Relaxed crystal structures

MnGeBr4 (C2/m), relaxed in r2SCAN+U+rVV10:
{"group": "C2/m", "cell": {"a": 12.746, "b": 3.916, "c": 6.866, "beta": 100.37}, "sites": [["Mn", "2a", 0, 0, 0], ["Ge", "2d", 0, 0.5, 0.5], ["Br", "4i", 0.1256, 0, 0.3621], ["Br", "4i", 0.3783, 0, 0.117]]}

GeI2 (P-3m1), relaxed in r2SCAN+U+rVV10:
{"group": "P-3m1", "cell": {"a": 4.224, "c": 6.895}, "sites": [["Ge", "1a", 0, 0, 0], ["I", "2d", "1/3", "2/3", 0.2534]]}
